Relaxed structures from a DFT study of interstitial O in amorphous In-Ga oxide (In:Ga = 3:1)

They can include metastable forms and reference structures, such as a clean host or a free molecule. Learned potentials proposed many of the starting structures, and made any amorphous part.

A periodic cell (Ga18In54O109, charge -2), relaxed in r2SCAN:
181
Lattice="13.2629 0 0 0 13.2629 0 0 0 13.2629" pbc="T T T"
O 8.668 5.988 0.115
O 4.413 10.162 0.08
O 1.42 1.372 0.225
O 5.182 7.461 0.389
O 10.64 8.74 0.442
O 8.823 1.025 0.581
Ga 7.131 1.659 0.617
O 7.713 9.035 0.925
O 4.03 12.704 0.85
O 0.625 4.156 0.961
In 11.916 4.99 1.082
In 2.611 10.847 1.137
O 9.499 11.298 1.068
In 7.371 4.815 1.169
O 1.172 9.188 1.198
O 12.589 11.475 1.171
In 10.304 2.116 1.482
In 3.999 6.071 1.464
In 9.203 7.547 1.534
In 5.613 9.235 1.55
O 6.403 11.456 1.592
O 2.933 2.92 1.694
O 1.974 6.608 1.65
O 5.479 4.701 1.898
In 11.178 10.181 1.967
O 10.686 6.2 2.228
O 6.416 1.497 2.321
O 8.626 3.482 2.299
O 1.661 12.391 2.274
In 1.709 1.327 2.41
O 11.548 3.413 2.369
In 8.138 10.692 2.59
In 5.269 12.956 2.578
In 1.394 4.674 2.816
O 7.9 6.31 2.78
In 0.605 7.853 2.787
In 4.638 3.044 2.864
Ga 13.066 12.241 2.913
O 13.001 0.833 3.02
O 4.593 7.637 3.026
O 3.581 10.324 3.016
O 9.624 9.158 3.069
O 11.293 11.776 3.417
O 3.601 0.741 3.478
O 10.027 1.364 3.483
O 6.643 9.353 3.494
O 3.356 4.816 3.572
In 9.599 5.071 3.598
O 12.434 9.164 3.553
O 0.041 6.031 3.705
In 7.889 2.186 3.941
O 0.974 3.009 4.015
In 6.474 7.162 3.969
Ga 3.53 8.748 4.114
In 2.787 12.044 4.096
O 8.384 12.105 4.089
In 12.096 2.356 4.182
Ga 10.036 12.874 4.15
O 1.709 8.568 4.414
O 5.767 2.666 4.547
O 0.694 11.571 4.502
O 5.553 12.026 4.471
In 10.763 8.747 4.812
O 11.016 4.109 4.932
O 8.303 3.996 5.045
O 5.742 5.454 5.048
Ga 6.015 10.274 4.992
O 10.03 6.719 5.092
Ga 3.911 5.298 5.245
Ga 0.387 9.893 5.19
In 12.171 5.791 5.567
O 4.518 9.362 5.552
O 8.192 1.118 5.715
O 3.45 6.978 5.802
O 10.712 13.209 5.84
O 6.927 7.766 5.882
O 12.019 10.304 6.04
In 6.956 12.765 6.004
O 2.609 1.407 6.06
In 4.644 1.929 6.097
In 1.395 3.13 6.104
O 2.932 11.818 6.095
Ga 6.851 4.511 6.151
O 12.553 7.77 6.155
O 12.646 2.356 6.253
O 3.522 3.886 6.392
O 9.498 9.212 6.436
O 7.077 10.708 6.438
O 0.881 5.24 6.541
In 1.459 7.407 6.463
In 9.781 4.031 6.68
In 8.747 7.224 6.776
O 1.367 9.493 6.822
In 5.162 7.716 7.01
In 12.095 12.148 7.022
O 5.344 0.285 7.054
Ga 2.271 13.23 7.054
Ga 9.564 0.662 7.15
O 6.207 3.165 7.263
O 8.103 5.252 7.363
O 11.144 5.371 7.434
Ga 8.662 10.596 7.51
In 3.07 10.383 7.602
O 0.547 0.05 7.74
In 11.598 9.215 7.85
O 8.374 12.629 7.834
O 9.366 2.396 7.875
O 5.232 5.835 7.905
O 10.364 10.911 8.239
In 12.613 1.875 8.274
O 1.16 3.081 8.314
O 4.603 9.248 8.295
O 11.137 0.326 8.359
In 4.474 3.97 8.378
Ga 1.214 5.101 8.489
O 1.848 6.915 8.466
O 9.945 7.601 8.509
O 2.97 12.406 8.591
O 6.885 7.953 8.765
O 12.752 11.029 8.827
O 3.948 1.99 8.905
In 7.571 2.808 8.943
Ga 11.469 6.343 8.978
In 4.841 0.066 9.123
O 12.447 7.963 9.255
Ga 6.143 9.739 9.291
O 8.073 10.063 9.258
O 5.998 11.617 9.256
O 12.908 5.126 9.404
O 2.835 4.6 9.649
In 1.08 12.133 9.649
In 6.3 6.081 9.673
Ga 8.602 8.122 9.725
O 2.103 10.141 9.661
O 6.661 1.142 9.909
In 11.082 11.992 9.935
O 6.012 3.938 9.981
In 1.173 8.232 9.969
In 7.765 12.461 9.981
In 2.301 2.529 10.095
O 12.192 2.191 10.298
O 8.097 6.425 10.497
O 8.878 3.399 10.551
O 1.687 0.645 10.713
O 9.566 0.145 10.761
O 11.008 6.153 10.805
O 4.668 6.493 10.931
O 5.433 9.425 11.017
O 12.809 12.557 11.135
In 10.348 2.156 11.198
Ga 3.062 5.622 11.208
O 9.537 8.639 11.213
O 4.313 12.406 11.232
O 1.364 6.404 11.264
In 3.452 10.452 11.273
In 5.678 2.453 11.491
In 12.856 4.929 11.461
In 9.312 5.173 11.606
O 1.011 3.348 11.663
O 13.248 8.996 11.749
O 2.869 8.443 11.818
O 3.618 2.328 11.91
In 11.41 7.966 11.873
O 10.782 11.069 11.878
In 13.224 1.277 11.958
Ga 4.707 8.02 11.98
O 7.741 11.608 11.989
In 2.998 0.3 12.482
O 11.036 4.014 12.52
In 13.028 10.957 12.511
O 1.891 11.46 12.459
O 6.102 0.749 12.7
In 8.934 9.939 12.671
In 5.767 11.926 12.837
In 9.798 12.74 12.829
O 11.265 1.158 12.925
O 3.21 4.954 12.924
O 6.956 3.285 13.008
O 12.616 6.518 13.036
In 1.278 7.615 13.059
Ga 2.132 3.376 13.252

A periodic cell (Ga18In54O109, charge -2), relaxed in HSE06:
181
Lattice="13.2629 0 0 0 13.2629 0 0 0 13.2629" pbc="T T T"
Ga 2.118 3.373 0.011
O 8.643 5.969 0.099
O 4.41 10.165 0.085
O 1.421 1.373 0.215
O 5.158 7.49 0.382
O 10.621 8.731 0.449
O 8.823 1.01 0.593
Ga 7.125 1.631 0.626
O 4.031 12.713 0.84
O 7.717 9.031 0.911
O 0.643 4.163 0.992
O 9.495 11.292 1.043
In 11.925 4.965 1.08
In 2.609 10.831 1.127
In 7.379 4.792 1.172
O 1.178 9.17 1.199
O 12.574 11.449 1.155
In 4.005 6.094 1.449
In 10.281 2.09 1.515
In 9.19 7.532 1.524
In 5.631 9.24 1.537
O 1.991 6.613 1.647
O 6.391 11.449 1.588
O 2.944 2.877 1.712
O 5.477 4.722 1.876
In 11.167 10.178 1.96
O 10.647 6.147 2.191
O 1.642 12.352 2.243
O 6.407 1.476 2.325
O 11.565 3.368 2.338
O 8.616 3.469 2.317
In 1.739 1.273 2.393
In 8.141 10.694 2.568
In 5.252 12.943 2.586
In 1.405 4.681 2.838
O 7.894 6.309 2.785
In 0.624 7.856 2.793
In 4.643 3.091 2.857
Ga 13.069 12.222 2.905
O 4.613 7.629 3.028
O 3.579 10.321 3.008
O 13.064 0.818 3.075
O 9.626 9.157 3.054
O 11.297 11.783 3.395
O 3.557 0.646 3.486
O 10.043 1.36 3.503
O 12.427 9.148 3.541
O 6.659 9.346 3.478
O 3.363 4.813 3.59
In 9.586 5.075 3.607
O 0.037 6.036 3.675
In 7.871 2.182 3.951
In 6.48 7.17 3.982
O 0.964 3.053 4.053
Ga 3.548 8.75 4.099
In 2.75 11.995 4.088
O 8.407 12.084 4.055
In 12.131 2.375 4.173
Ga 10.04 12.866 4.153
O 1.736 8.544 4.41
O 5.733 2.644 4.53
O 0.697 11.502 4.468
O 5.592 12.022 4.468
In 10.763 8.761 4.792
O 11.028 4.132 4.918
O 8.309 3.982 5.046
Ga 6.039 10.275 4.973
O 5.758 5.452 5.057
O 10.05 6.738 5.071
Ga 0.38 9.843 5.202
Ga 3.929 5.297 5.262
In 12.189 5.813 5.547
O 4.563 9.333 5.519
O 8.174 1.087 5.691
O 3.468 6.962 5.846
O 6.952 7.744 5.899
O 10.689 13.178 5.855
In 6.933 12.764 6.022
O 2.621 1.436 6.095
In 4.646 1.96 6.119
In 1.389 3.139 6.125
O 12.604 7.786 6.098
O 12.031 10.31 6.057
O 2.922 11.816 6.09
Ga 6.878 4.532 6.167
O 12.637 2.369 6.262
O 3.536 3.897 6.418
O 9.535 9.214 6.441
O 7.109 10.716 6.415
In 1.484 7.398 6.486
O 0.882 5.245 6.555
In 9.811 4.039 6.672
In 8.79 7.224 6.756
O 1.398 9.476 6.813
In 5.184 7.718 7.022
In 12.079 12.15 7.034
Ga 2.272 13.233 7.038
O 5.338 0.31 7.058
Ga 9.551 0.661 7.148
O 6.222 3.191 7.275
O 8.151 5.27 7.332
O 11.15 5.41 7.412
Ga 8.661 10.605 7.518
In 3.056 10.397 7.612
O 0.543 0.047 7.717
O 9.338 2.409 7.839
In 11.566 9.234 7.842
O 8.366 12.639 7.847
O 5.254 5.845 7.939
O 4.618 9.287 8.248
In 12.626 1.861 8.27
O 1.154 3.085 8.331
O 10.357 10.923 8.252
O 11.132 0.338 8.357
In 4.488 3.985 8.396
Ga 1.204 5.102 8.501
O 1.836 6.914 8.489
O 9.931 7.614 8.512
O 2.962 12.416 8.585
O 6.843 7.964 8.836
O 12.741 11.062 8.832
O 3.962 2.009 8.931
In 7.578 2.818 8.957
Ga 11.473 6.364 8.971
In 4.835 0.078 9.119
O 12.461 7.977 9.188
O 8.057 10.06 9.243
Ga 6.128 9.758 9.299
O 6 11.643 9.264
O 12.897 5.137 9.414
In 1.072 12.151 9.636
O 2.837 4.599 9.659
In 6.277 6.095 9.725
Ga 8.585 8.119 9.729
O 2.085 10.15 9.661
O 6.663 1.157 9.908
In 11.082 12.011 9.937
O 6.022 3.941 10
In 1.154 8.239 9.972
In 7.755 12.483 9.991
In 2.308 2.535 10.107
O 12.196 2.161 10.29
O 8.107 6.4 10.475
O 8.905 3.398 10.552
O 1.681 0.652 10.708
O 9.562 0.149 10.767
O 11.011 6.19 10.8
O 4.644 6.502 10.962
O 5.371 9.444 11.002
O 12.816 12.557 11.14
In 10.366 2.158 11.196
Ga 3.049 5.61 11.223
O 9.515 8.636 11.223
O 4.296 12.404 11.235
O 1.362 6.412 11.275
In 3.422 10.469 11.274
In 5.68 2.444 11.497
In 12.86 4.944 11.461
In 9.329 5.183 11.594
O 1.01 3.357 11.673
O 13.213 8.992 11.743
O 2.833 8.466 11.825
O 3.63 2.312 11.905
In 11.387 7.964 11.904
O 10.773 11.085 11.865
In 13.226 1.277 11.953
Ga 4.665 8.048 11.983
O 7.717 11.597 11.976
In 2.998 0.303 12.477
O 11.065 4.041 12.488
In 13.022 10.957 12.5
O 1.88 11.453 12.465
O 6.119 0.735 12.685
In 8.923 9.95 12.662
In 5.751 11.928 12.837
In 9.806 12.746 12.824
O 11.258 1.168 12.919
O 3.205 4.938 12.934
O 6.939 3.26 13.032
O 12.614 6.51 13.046
In 1.26 7.614 13.063
